Relaxed structures: P3221 SiO2(10-11) on R3m GeTe(11-20)

3 cells of SiO2(10-11) on 4 of GeTe(11-20), with [11-2-3] along [1-100]; the film is strained by +4.1% and −0.4% in the plane and −0.4% along its normal. The learned potential PET-MAD placed the film on the substrate, for up to three pairs of terminations. DFT then relaxed up to 6 Å on each side of the interface, with the rest of the substrate held and the rest of the film rigid, and the same atoms of each slab alone.

The interface (44 Ge, 108 O, 54 Si and 44 Te atoms), relaxed in r2SCAN+rVV10:
250
Lattice="-4.0385 6.0019 0 -13.2395 -6.0019 0 0 0 56" pbc="T T F"
Te -13.454 -3.241 6.936
Te -9.135 -3.241 6.936
Te -8.854 2.761 6.936
Te -4.534 2.761 6.936
Ge -13.258 0.068 7.206
Ge -8.939 0.068 7.206
Ge -4.619 0.068 7.206
Ge -0.3 0.068 7.206
Ge -11.16 -3.065 8.817
Ge -6.84 -3.065 8.817
Ge -6.559 2.937 8.817
Ge -2.24 2.937 8.817
Te -15.475 -0.219 9.01
Te -11.156 -0.219 9.01
Te -6.836 -0.219 9.01
Te -2.517 -0.219 9.01
Te -13.417 -3.207 11.203
Te -9.098 -3.207 11.203
Te -8.817 2.795 11.203
Te -4.497 2.795 11.203
Ge -13.045 0.078 11.282
Ge -8.726 0.078 11.282
Ge -4.406 0.078 11.282
Ge -0.087 0.078 11.282
Ge -10.958 -3.014 13.267
Te -15.426 -0.207 13.267
Te -11.106 -0.207 13.267
Te -6.787 -0.207 13.267
Te -2.467 -0.207 13.267
Ge -10.677 2.988 13.267
Ge -6.358 2.988 13.267
Ge -2.038 2.988 13.267
Te -13.407 -3.208 15.355
Te -9.087 -3.208 15.355
Ge -12.977 -0.013 15.355
Ge -8.658 -0.013 15.355
Ge -4.338 -0.013 15.355
Te -8.806 2.794 15.355
Te -4.487 2.794 15.355
Ge -4.057 5.989 15.355
Ge -10.958 -3.014 17.443
Te -15.426 -0.207 17.443
Te -11.106 -0.207 17.443
Te -6.787 -0.207 17.443
Te -2.467 -0.207 17.443
Ge -10.677 2.988 17.443
Ge -6.358 2.988 17.443
Ge -2.038 2.988 17.443
Te -13.407 -3.208 19.532
Te -9.087 -3.208 19.532
Ge -12.977 -0.013 19.532
Ge -8.658 -0.013 19.532
Ge -4.338 -0.013 19.532
Te -8.806 2.794 19.532
Te -4.487 2.794 19.532
Ge -4.057 5.989 19.532
Ge -10.958 -3.014 21.62
Te -15.426 -0.207 21.62
Te -11.106 -0.207 21.62
Te -6.787 -0.207 21.62
Te -2.467 -0.207 21.62
Ge -10.677 2.988 21.62
Ge -6.358 2.988 21.62
Ge -2.038 2.988 21.62
Ge -8.816 0.045 23.507
Ge -13.374 0.043 23.572
Te -13.444 -3.249 23.687
Te -8.809 2.775 23.697
Te -9.244 -3.238 23.82
Ge -0.292 -0.064 23.767
Ge -4.277 -0.041 23.758
Te -4.49 2.758 23.818
Te -15.419 -0.218 25.463
Ge -2.231 3.074 25.512
Te -2.437 -0.204 25.77
Ge -6.821 3.059 26.009
Ge -6.909 -3.101 26.141
Ge -11.115 -3.294 26.27
Te -6.898 -0.265 26.458
Te -10.981 -0.345 26.624
Te -9.05 -3.213 27.968
Te -8.943 2.86 28.038
Ge -8.874 0.222 28.147
Te -4.925 3.012 28.192
Ge -15.192 -1.555 28.437
Ge -4.571 0.163 28.365
Te -12.562 -5.034 28.496
Ge -12.905 0.2 28.507
O -11.879 0.687 29.986
O -15.16 -2.284 30.087
O -5.079 -0.055 30.079
Si -8.761 -0.336 30.586
Si -5.436 3.452 30.64
Si -11.711 -4.523 30.759
O -5.495 5.042 30.935
O -7.342 -0.995 30.973
O -11.867 -2.939 31.057
O -14.245 0.986 31.059
O -8.884 1.172 31.133
O -6.759 2.735 31.209
O -9.919 -1.231 31.255
Si -5.754 -0.83 31.306
O -4.138 2.788 31.31
Si -12.674 0.805 31.395
Si -2.525 2.987 31.374
O -5.149 -2.298 31.598
O -1.92 1.508 31.586
O -12.662 -5.378 31.739
Si -0.979 0.253 31.911
Si -8.216 2.455 31.852
Si -11.275 -1.747 31.974
O -12.399 -0.602 32.155
O -12.253 2.005 32.404
O -15.477 -2.069 32.632
O -5.522 0.043 32.644
O -1.056 -0.199 33.445
O -8.072 2.09 33.421
O -10.999 -2.283 33.478
Si -11.838 2.195 33.964
Si -14.914 -1.831 34.102
Si -4.816 0.212 34.081
O -7.463 -2.246 34.238
O -3.478 -0.683 34.246
O -10.494 1.33 34.213
O -13.55 -2.686 34.266
O -14.605 -0.261 34.275
O -4.417 1.766 34.267
Si -8.948 1.48 34.648
Si -12.006 -2.609 34.718
Si -1.936 -0.6 34.722
O -12.993 1.684 34.983
O -8.457 0.009 35.09
O -5.862 -0.299 35.2
O -2.803 3.695 35.163
O -5.48 3.958 35.236
O -11.585 -4.054 35.276
Si -7.274 -1.065 35.336
Si -14.379 0.925 35.337
Si -4.221 2.948 35.353
O -11.883 -1.491 35.878
O -1.71 0.51 35.878
O -8.816 2.51 35.878
O -7.312 -1.691 36.827
O -14.418 0.31 36.827
O -4.245 2.311 36.827
Si -11.257 -1.303 37.355
Si -1.084 0.698 37.355
Si -8.19 2.699 37.355
O -9.885 -2.163 37.488
O -16.991 -0.162 37.488
O -6.818 1.839 37.488
O -13.959 -3.744 37.56
O -10.892 0.257 37.56
O -7.825 4.258 37.56
Si -8.35 -2.103 37.998
Si -15.455 -0.102 37.998
Si -5.283 1.898 37.998
O -12.358 -1.808 38.437
O -2.186 0.192 38.437
O -9.291 2.193 38.437
O -7.918 -3.559 38.533
O -15.023 -1.558 38.533
O -4.851 0.443 38.533
Si -13.771 -2.571 38.657
Si -3.598 -0.571 38.657
Si -10.704 1.43 38.657
O -11.294 -5.015 39.187
O -8.227 -1.014 39.187
O -5.16 2.988 39.187
O -13.83 -3.214 40.135
O -3.657 -1.214 40.135
O -10.763 0.787 40.135
Si -10.668 -4.827 40.663
Si -7.601 -0.826 40.663
Si -4.535 3.176 40.663
O -6.23 -1.686 40.796
O -13.335 0.315 40.796
O -3.163 2.316 40.796
O -10.303 -3.267 40.868
O -7.236 0.734 40.868
O -4.169 4.736 40.868
Si -4.695 -1.626 41.306
Si -11.8 0.375 41.306
Si -1.628 2.376 41.306
O -11.77 -5.333 41.746
O -8.703 -1.331 41.746
O -5.636 2.67 41.746
O -11.368 -1.081 41.842
O -1.196 0.92 41.842
O -8.301 2.92 41.842
Si -10.116 -2.095 41.965
Si -7.048 1.907 41.965
Si -3.982 5.908 41.965
O -14.745 -2.537 42.495
O -4.572 -0.537 42.495
O -11.678 1.464 42.495
O -10.175 -2.737 43.444
O -7.107 1.264 43.444
O -4.041 5.265 43.444
Si -14.119 -2.349 43.971
Si -3.946 -0.349 43.971
Si -11.052 1.652 43.971
O -12.747 -3.209 44.104
O -9.68 0.792 44.104
O -6.613 4.793 44.104
O -6.687 -2.787 44.204
O -13.793 -0.786 44.204
O -3.62 1.215 44.204
Si -11.207 -3.133 44.61
Si -8.14 0.869 44.61
Si -5.074 4.87 44.61
O -15.203 -2.897 45.058
O -5.03 -0.897 45.058
O -12.136 1.104 45.058
O -10.751 -4.559 45.205
O -7.684 -0.558 45.205
O -4.617 3.444 45.205
Si -6.461 -1.626 45.318
Si -13.567 0.375 45.318
Si -3.394 2.375 45.318
O -11.134 -1.978 45.757
O -0.961 0.022 45.757
O -8.067 2.023 45.757
O -6.511 -2.311 46.783
O -13.616 -0.311 46.783
O -3.443 1.69 46.783
Si -10.444 -1.731 47.197
Si -0.272 0.27 47.197
Si -7.377 2.27 47.197
O -9.097 -2.558 47.316
O -16.202 -0.557 47.316
O -6.03 1.443 47.316
O -13.302 -4.111 47.414
O -10.235 -0.109 47.414
O -7.168 3.892 47.414
Si -13.088 -2.703 48.073
Si -7.623 -2.305 48.055
Si -2.916 -0.702 48.073
Si -14.728 -0.304 48.055
Si -10.021 1.298 48.073
Si -4.556 1.697 48.055
O -11.625 -2.154 48.268
O -1.452 -0.153 48.268
O -8.558 1.847 48.268
O -14.316 -1.892 48.593
O -4.144 0.108 48.593
O -11.249 2.109 48.593
O -7.62 -1.135 49.04
O -14.726 0.865 49.04
O -4.553 2.866 49.04

The strained slab of P3221 SiO2(10-11) alone (108 O and 54 Si atoms), relaxed in r2SCAN+rVV10:
162
Lattice="-4.0385 6.0019 0 -13.2395 -6.0019 0 0 0 32" pbc="T T F"
O -14.392 -2.735 6.598
O -4.218 -0.737 6.6
O -11.321 1.263 6.6
O -6.921 -1.159 7.277
O -14.025 0.842 7.277
O -3.854 2.842 7.278
O -11.212 -2.778 7.424
O -8.146 1.224 7.423
O -5.079 5.224 7.423
Si -11.256 -4.337 7.599
Si -8.191 -0.335 7.599
Si -5.123 3.666 7.599
Si -5.251 -1.03 7.684
Si -12.354 0.97 7.683
Si -2.183 2.972 7.683
O -12.557 -4.989 8.164
O -9.491 -0.987 8.165
O -6.425 3.015 8.165
Si -10.998 -1.555 8.495
O -12.153 -0.484 8.469
Si -0.825 0.446 8.494
O -1.979 1.518 8.467
Si -7.932 2.446 8.494
O -9.087 3.518 8.468
O -15.576 -1.972 8.963
O -5.403 0.029 8.963
O -12.508 2.029 8.963
O -10.977 -2.254 9.949
O -0.805 -0.252 9.948
O -7.911 1.748 9.948
Si -14.955 -1.796 10.431
Si -4.783 0.205 10.431
Si -11.889 2.205 10.431
O -13.557 -2.623 10.608
O -3.384 -0.622 10.608
O -10.49 1.378 10.608
O -7.53 -2.227 10.681
O -14.636 -0.226 10.681
O -4.463 1.774 10.682
Si -12.034 -2.586 11.146
Si -1.861 -0.585 11.146
Si -8.967 1.416 11.146
O -5.868 -0.325 11.527
O -12.973 1.676 11.527
O -2.801 3.676 11.528
O -11.609 -4.045 11.676
O -8.542 -0.044 11.675
O -5.474 3.957 11.675
Si -7.284 -1.065 11.776
Si -14.389 0.936 11.776
Si -4.216 2.937 11.776
O -11.879 -1.486 12.315
O -1.706 0.514 12.315
O -8.812 2.515 12.315
O -7.309 -1.686 13.264
O -14.414 0.315 13.264
O -4.242 2.315 13.264
Si -11.253 -1.298 13.791
Si -1.081 0.703 13.791
Si -8.186 2.703 13.791
O -9.881 -2.158 13.924
O -16.987 -0.157 13.924
O -6.814 1.843 13.924
O -13.955 -3.739 13.996
O -10.888 0.262 13.996
O -7.821 4.263 13.996
Si -8.346 -2.098 14.435
Si -15.452 -0.097 14.435
Si -5.279 1.903 14.435
O -12.354 -1.804 14.874
O -2.182 0.197 14.874
O -9.287 2.198 14.874
O -7.914 -3.554 14.97
O -15.02 -1.553 14.97
O -4.848 0.447 14.97
Si -13.767 -2.567 15.094
Si -3.595 -0.566 15.094
Si -10.7 1.435 15.094
O -11.291 -5.01 15.623
O -8.224 -1.009 15.623
O -5.157 2.992 15.623
O -13.826 -3.21 16.572
O -3.654 -1.209 16.572
O -10.759 0.792 16.572
Si -10.665 -4.822 17.1
Si -7.598 -0.821 17.1
Si -4.531 3.18 17.1
O -6.226 -1.681 17.233
O -13.332 0.32 17.233
O -3.159 2.32 17.233
O -10.3 -3.262 17.305
O -7.233 0.739 17.305
O -4.166 4.74 17.305
Si -4.691 -1.621 17.743
Si -11.797 0.38 17.743
Si -1.624 2.38 17.743
O -11.766 -5.328 18.183
O -8.699 -1.327 18.183
O -5.632 2.675 18.183
O -11.365 -1.076 18.279
O -1.192 0.924 18.279
O -8.298 2.925 18.279
Si -10.112 -2.09 18.402
Si -7.045 1.911 18.402
Si -3.978 5.913 18.402
O -14.741 -2.533 18.932
O -4.569 -0.532 18.932
O -11.674 1.469 18.932
O -10.171 -2.733 19.88
O -7.104 1.269 19.88
O -4.037 5.27 19.88
Si -14.115 -2.345 20.408
Si -3.943 -0.344 20.408
Si -11.048 1.657 20.408
O -12.744 -3.204 20.541
O -9.677 0.797 20.541
O -6.61 4.798 20.541
O -6.684 -2.782 20.641
O -13.789 -0.781 20.641
O -3.617 1.219 20.641
Si -11.204 -3.128 21.047
Si -8.137 0.873 21.047
Si -5.07 4.875 21.047
O -15.199 -2.893 21.495
O -5.027 -0.892 21.495
O -12.132 1.109 21.495
O -10.747 -4.554 21.642
O -7.68 -0.553 21.642
O -4.613 3.448 21.642
Si -6.458 -1.621 21.755
Si -13.563 0.379 21.755
Si -3.391 2.38 21.755
O -11.13 -1.974 22.193
O -0.958 0.027 22.193
O -8.063 2.028 22.193
O -6.507 -2.307 23.22
O -13.612 -0.306 23.22
O -3.44 1.695 23.22
Si -10.44 -1.727 23.634
Si -0.268 0.274 23.634
Si -7.373 2.275 23.634
O -9.093 -2.554 23.753
O -16.199 -0.553 23.753
O -6.026 1.448 23.753
O -13.298 -4.106 23.851
O -10.231 -0.105 23.851
O -7.164 3.897 23.851
Si -13.084 -2.698 24.51
Si -7.619 -2.3 24.492
Si -2.912 -0.698 24.51
Si -14.725 -0.299 24.492
Si -10.017 1.303 24.51
Si -4.552 1.701 24.492
O -11.621 -2.149 24.704
O -1.449 -0.149 24.704
O -8.554 1.852 24.704
O -14.313 -1.888 25.03
O -4.14 0.113 25.03
O -11.246 2.114 25.03
O -7.617 -1.131 25.477
O -14.722 0.87 25.477
O -4.55 2.871 25.477

The interface (44 Ge, 108 O, 54 Si and 44 Te atoms), relaxed in r2SCAN+rVV10:
250
Lattice="-4.0385 6.0019 0 -13.2395 -6.0019 0 0 0 56" pbc="T T F"
Te -13.454 -3.241 6.685
Te -9.135 -3.241 6.685
Te -8.854 2.761 6.685
Te -4.534 2.761 6.685
Ge -13.258 0.068 6.954
Ge -8.939 0.068 6.954
Ge -4.619 0.068 6.954
Ge -0.3 0.068 6.954
Ge -11.16 -3.065 8.565
Ge -6.84 -3.065 8.565
Ge -6.559 2.937 8.565
Ge -2.24 2.937 8.565
Te -15.475 -0.219 8.758
Te -11.156 -0.219 8.758
Te -6.836 -0.219 8.758
Te -2.517 -0.219 8.758
Te -13.417 -3.207 10.951
Te -9.098 -3.207 10.951
Ge -13.045 0.078 11.03
Ge -8.726 0.078 11.03
Ge -4.406 0.078 11.03
Ge -0.087 0.078 11.03
Te -8.817 2.795 10.951
Te -4.497 2.795 10.951
Ge -10.958 -3.014 13.015
Te -15.426 -0.207 13.015
Te -11.106 -0.207 13.015
Te -6.787 -0.207 13.015
Te -2.467 -0.207 13.015
Ge -10.677 2.988 13.015
Ge -6.358 2.988 13.015
Ge -2.038 2.988 13.015
Te -13.407 -3.208 15.103
Te -9.087 -3.208 15.103
Ge -12.977 -0.013 15.103
Ge -8.658 -0.013 15.103
Ge -4.338 -0.013 15.103
Te -8.806 2.794 15.103
Te -4.487 2.794 15.103
Ge -4.057 5.989 15.103
Ge -10.958 -3.014 17.192
Te -15.426 -0.207 17.192
Te -11.106 -0.207 17.192
Te -6.787 -0.207 17.192
Te -2.467 -0.207 17.192
Ge -10.677 2.988 17.192
Ge -6.358 2.988 17.192
Ge -2.038 2.988 17.192
Te -13.407 -3.208 19.28
Te -9.087 -3.208 19.28
Ge -12.977 -0.013 19.28
Ge -8.658 -0.013 19.28
Ge -4.338 -0.013 19.28
Te -8.806 2.794 19.28
Te -4.487 2.794 19.28
Ge -4.057 5.989 19.28
Ge -10.958 -3.014 21.368
Te -15.426 -0.207 21.368
Te -11.106 -0.207 21.368
Te -6.787 -0.207 21.368
Te -2.467 -0.207 21.368
Ge -10.677 2.988 21.368
Ge -6.358 2.988 21.368
Ge -2.038 2.988 21.368
Ge -13.217 -5.905 23.418
Te -13.315 -3.184 23.393
Ge -4.399 -0.031 23.445
Te -4.484 2.795 23.375
Te -9.077 -3.151 23.451
Ge -8.642 -0.005 23.501
Ge -13.039 0.1 23.535
Te -8.842 2.834 23.468
Te -2.423 -0.106 25.354
Ge -6.223 3.093 25.479
Ge -10.569 3.026 25.606
Ge -2.16 2.986 25.594
Te -15.382 -0.133 25.677
Te -11.171 -0.128 25.701
Ge -11.522 -3.074 25.773
Te -6.778 -0.099 25.773
Ge -4.22 0.287 27.342
Ge -13.248 0.483 27.279
Te -8.448 3.048 27.433
Te -4.377 3.039 27.357
Te -13.549 -3.359 27.508
Te -9.503 -2.907 27.973
Ge -0.745 0.005 28.221
Ge -7.87 0.517 28.436
O -6.028 -2.573 28.678
O -13.028 -0.578 28.7
O -2.575 0.69 28.727
Si -13.784 -0.835 30.111
O -15.14 0.031 30.103
Si -10.526 2.998 30.15
Si -3.332 0.788 30.167
O -11.006 1.441 30.224
O -4.687 1.662 30.158
Si -6.309 1.483 30.334
O -14.195 -2.377 30.406
O -3.824 -0.718 30.425
Si -9.351 -2.334 30.498
Si -16.729 -0.018 30.492
O -7.758 -2.073 30.589
O -10.151 -0.964 30.751
O -6.775 2.978 30.814
O -12.927 -4.569 31.22
O -12.705 -0.383 31.238
Si -11.194 0.187 31.229
O -2.319 1.448 31.24
O -9.359 3.224 31.246
Si -7.93 3.968 31.33
Si -14.231 -3.639 31.416
O -9.744 -3.41 31.637
O -6.547 0.548 31.669
O -3.628 4.81 31.654
O -10.886 0.646 32.737
O -3.693 -1.5 32.822
O -14.181 -3.079 32.921
Si -10.136 -3.528 33.21
Si -7.012 0.468 33.212
Si -3.956 4.535 33.219
O -11.536 -2.755 33.438
O -8.415 1.24 33.449
O -14.327 0.912 33.542
O -4.189 2.96 33.512
O -7.199 -1.091 33.562
O -5.306 5.348 33.583
Si -9.946 1.149 33.943
Si -13.039 -2.775 34.018
Si -2.816 -0.831 33.982
O -9.004 -2.886 34.177
O -16.015 -0.964 34.206
O -5.932 1.123 34.221
O -3.353 0.625 34.41
O -10.444 2.59 34.461
Si -7.555 -2.284 34.575
O -13.373 -1.31 34.594
Si -14.615 -0.275 34.588
Si -4.493 1.761 34.555
O -13.152 -3.92 35.154
O -10.085 0.082 35.154
O -7.019 4.083 35.154
O -7.55 -1.719 36.103
O -14.656 0.281 36.103
O -4.483 2.282 36.103
Si -13.778 -4.108 36.63
Si -10.711 -0.106 36.63
Si -7.644 3.895 36.63
O -11.076 -1.666 36.835
O -4.977 -1.247 36.763
O -0.904 0.334 36.835
O -12.083 0.753 36.763
O -8.009 2.335 36.835
O -1.911 2.754 36.763
Si -6.513 -1.307 37.274
Si -13.618 0.694 37.274
Si -3.446 2.694 37.274
O -12.677 -3.602 37.713
O -9.61 0.399 37.713
O -6.543 4.4 37.713
O -10.011 -3.853 37.809
O -6.944 0.149 37.809
O -3.878 4.15 37.809
Si -11.264 -2.839 37.933
Si -8.197 1.162 37.933
Si -5.13 5.164 37.933
O -6.635 -2.396 38.462
O -13.741 -0.395 38.462
O -3.568 1.605 38.462
O -11.205 -2.196 39.411
O -1.033 -0.196 39.411
O -8.138 1.805 39.411
Si -7.261 -2.584 39.938
Si -14.367 -0.584 39.938
Si -4.194 1.417 39.938
O -14.732 -2.143 40.144
O -8.633 -1.724 40.072
O -4.559 -0.143 40.144
O -15.738 0.276 40.072
O -11.665 1.858 40.144
O -5.566 2.277 40.072
Si -13.235 -5.785 40.582
Si -10.168 -1.784 40.582
Si -7.101 2.217 40.582
O -6.16 -2.079 41.022
O -13.265 -0.078 41.022
O -3.093 1.923 41.022
O -13.667 -4.33 41.117
O -10.6 -0.328 41.117
O -7.533 3.673 41.117
Si -14.92 -3.316 41.241
Si -4.747 -1.315 41.241
Si -11.853 0.685 41.241
O -10.29 -2.873 41.771
O -7.223 1.128 41.771
O -4.156 5.13 41.771
O -14.86 -2.673 42.719
O -4.688 -0.673 42.719
O -11.794 1.328 42.719
Si -10.916 -3.061 43.247
Si -7.849 0.94 43.247
Si -4.782 4.941 43.247
O -12.288 -2.201 43.38
O -2.115 -0.201 43.38
O -9.221 1.8 43.38
O -11.28 -4.623 43.473
O -8.213 -0.622 43.473
O -5.146 3.38 43.473
Si -13.822 -2.295 43.893
Si -3.65 -0.294 43.893
Si -10.755 1.706 43.893
O -7.148 -2.832 44.435
O -9.811 -2.598 44.378
O -14.254 -0.832 44.435
O -4.082 1.169 44.435
O -6.744 1.403 44.378
O -3.677 5.404 44.378
Si -8.386 -1.824 44.527
Si -15.492 0.177 44.527
Si -5.319 2.177 44.527
O -13.995 -3.407 45.035
O -3.823 -1.406 45.035
O -10.928 0.594 45.035
O -11.364 -5.147 46.028
O -8.297 -1.146 46.028
O -5.231 2.855 46.028
Si -14.521 -3.675 46.547
Si -4.348 -1.674 46.547
Si -11.454 0.326 46.547
O -11.896 -1.211 46.623
O -1.724 0.79 46.623
O -8.829 2.79 46.623
O -5.719 -0.71 46.747
O -12.824 1.291 46.747
O -2.652 3.292 46.747
Si -10.297 -4.346 46.886
Si -7.23 -0.344 46.886
Si -4.163 3.657 46.886
O -13.402 -3.175 47.556
O -3.23 -1.175 47.556
O -10.335 0.826 47.556
O -10.798 -3.23 47.834
O -7.731 0.771 47.834
O -4.664 4.772 47.834
Si -12.176 -2.163 47.98
Si -2.004 -0.162 47.98
Si -9.109 1.839 47.98
O -12.267 -1.369 49.277
O -2.094 0.632 49.277
O -9.2 2.633 49.277

The strained slab of P3221 SiO2(10-11) alone (108 O and 54 Si atoms), relaxed in r2SCAN+rVV10:
162
Lattice="-4.0385 6.0019 0 -13.2395 -6.0019 0 0 0 34.56" pbc="T T F"
O -12.502 -1 7.279
O -2.327 1.002 7.283
O -9.433 3.003 7.281
O -7.827 -2.137 8.444
Si -13.517 -1.153 8.408
O -14.932 -0.135 8.444
Si -3.344 0.848 8.409
O -4.76 1.865 8.444
Si -10.45 2.849 8.409
O -14.292 -2.562 8.742
O -4.119 -0.561 8.742
O -11.225 1.439 8.742
Si -9.156 -2.129 9.235
Si -16.261 -0.128 9.235
Si -6.089 1.872 9.235
O -13.154 -4.892 9.25
O -10.087 -0.891 9.25
O -7.021 3.11 9.25
Si -14.414 -3.868 9.64
Si -4.242 -1.867 9.64
Si -11.347 0.134 9.64
O -12.766 -0.618 9.825
O -2.593 1.383 9.826
O -9.699 3.384 9.826
O -9.555 -3.327 10.197
O -6.488 0.674 10.197
O -3.421 4.676 10.197
O -14.031 -3.393 11.158
O -3.859 -1.392 11.158
O -10.964 0.609 11.158
Si -10.168 -3.572 11.707
Si -7.101 0.429 11.707
Si -4.034 4.431 11.707
O -11.517 -2.719 11.836
O -8.45 1.282 11.836
O -5.383 5.284 11.836
O -7.462 -1.139 11.871
O -14.567 0.861 11.871
O -4.395 2.862 11.871
Si -13.069 -2.84 12.296
Si -2.897 -0.839 12.296
Si -10.002 1.162 12.296
O -9.046 -3.069 12.752
O -13.521 -1.382 12.821
O -16.151 -1.068 12.752
O -3.349 0.619 12.821
O -5.979 0.932 12.752
O -10.455 2.619 12.821
Si -7.617 -2.332 12.977
Si -14.722 -0.331 12.977
Si -4.55 1.67 12.977
O -13.149 -3.906 13.514
O -10.082 0.095 13.514
O -7.015 4.096 13.514
O -7.546 -1.706 14.462
O -14.652 0.295 14.462
O -4.479 2.296 14.462
Si -13.775 -4.094 14.99
Si -10.708 -0.093 14.99
Si -7.641 3.908 14.99
O -4.974 -1.234 15.123
O -12.079 0.767 15.123
O -1.907 2.768 15.123
O -11.073 -1.653 15.195
O -0.9 0.348 15.195
O -8.006 2.349 15.195
Si -6.509 -1.294 15.633
Si -13.614 0.707 15.633
Si -3.442 2.708 15.633
O -12.673 -3.589 16.073
O -9.606 0.413 16.073
O -6.539 4.414 16.073
O -10.008 -3.839 16.169
O -6.941 0.162 16.169
O -3.874 4.164 16.169
Si -11.261 -2.825 16.293
Si -8.194 1.176 16.293
Si -5.127 5.177 16.293
O -6.631 -2.382 16.822
O -13.737 -0.382 16.822
O -3.564 1.619 16.822
O -11.202 -2.183 17.771
O -1.029 -0.182 17.771
O -8.135 1.819 17.771
Si -7.257 -2.571 18.298
Si -14.363 -0.57 18.298
Si -4.19 1.431 18.298
O -8.629 -1.711 18.431
O -15.734 0.29 18.431
O -5.562 2.291 18.431
O -14.728 -2.13 18.503
O -4.555 -0.129 18.503
O -11.661 1.871 18.503
Si -13.231 -5.772 18.942
Si -10.164 -1.771 18.942
Si -7.097 2.231 18.942
O -6.156 -2.065 19.381
O -13.261 -0.064 19.381
O -3.089 1.936 19.381
O -13.663 -4.316 19.477
O -10.596 -0.315 19.477
O -7.529 3.687 19.477
Si -14.916 -3.303 19.601
Si -4.743 -1.302 19.601
Si -11.849 0.699 19.601
O -10.287 -2.86 20.131
O -7.22 1.142 20.131
O -4.153 5.143 20.131
O -14.857 -2.66 21.079
O -4.684 -0.659 21.079
O -11.79 1.342 21.079
Si -10.912 -3.048 21.607
Si -7.845 0.954 21.607
Si -4.779 4.955 21.607
O -12.284 -2.188 21.74
O -2.112 -0.187 21.74
O -9.217 1.814 21.74
O -11.276 -4.609 21.833
O -8.209 -0.608 21.833
O -5.142 3.393 21.833
Si -13.819 -2.281 22.253
Si -3.646 -0.281 22.253
Si -10.752 1.72 22.253
O -9.807 -2.585 22.738
O -6.74 1.417 22.738
O -3.673 5.418 22.738
O -7.145 -2.819 22.794
O -14.25 -0.818 22.794
O -4.078 1.183 22.794
Si -8.382 -1.81 22.887
Si -15.488 0.19 22.887
Si -5.315 2.191 22.887
O -13.991 -3.393 23.395
O -3.819 -1.393 23.395
O -10.924 0.608 23.395
O -11.361 -5.133 24.387
O -8.294 -1.132 24.387
O -5.227 2.869 24.387
Si -14.517 -3.661 24.907
Si -4.345 -1.661 24.907
Si -11.45 0.34 24.907
O -11.893 -1.197 24.983
O -1.72 0.803 24.983
O -8.826 2.804 24.983
O -5.715 -0.696 25.107
O -12.82 1.305 25.107
O -2.648 3.305 25.107
Si -10.293 -4.332 25.245
Si -7.226 -0.331 25.245
Si -4.159 3.671 25.245
O -13.399 -3.162 25.916
O -3.226 -1.161 25.916
O -10.332 0.839 25.916
O -10.794 -3.216 26.194
O -7.727 0.785 26.194
O -4.66 4.786 26.194
Si -12.172 -2.149 26.34
Si -2 -0.148 26.34
Si -9.105 1.852 26.34
O -12.263 -1.355 27.637
O -2.09 0.646 27.637
O -9.196 2.646 27.637
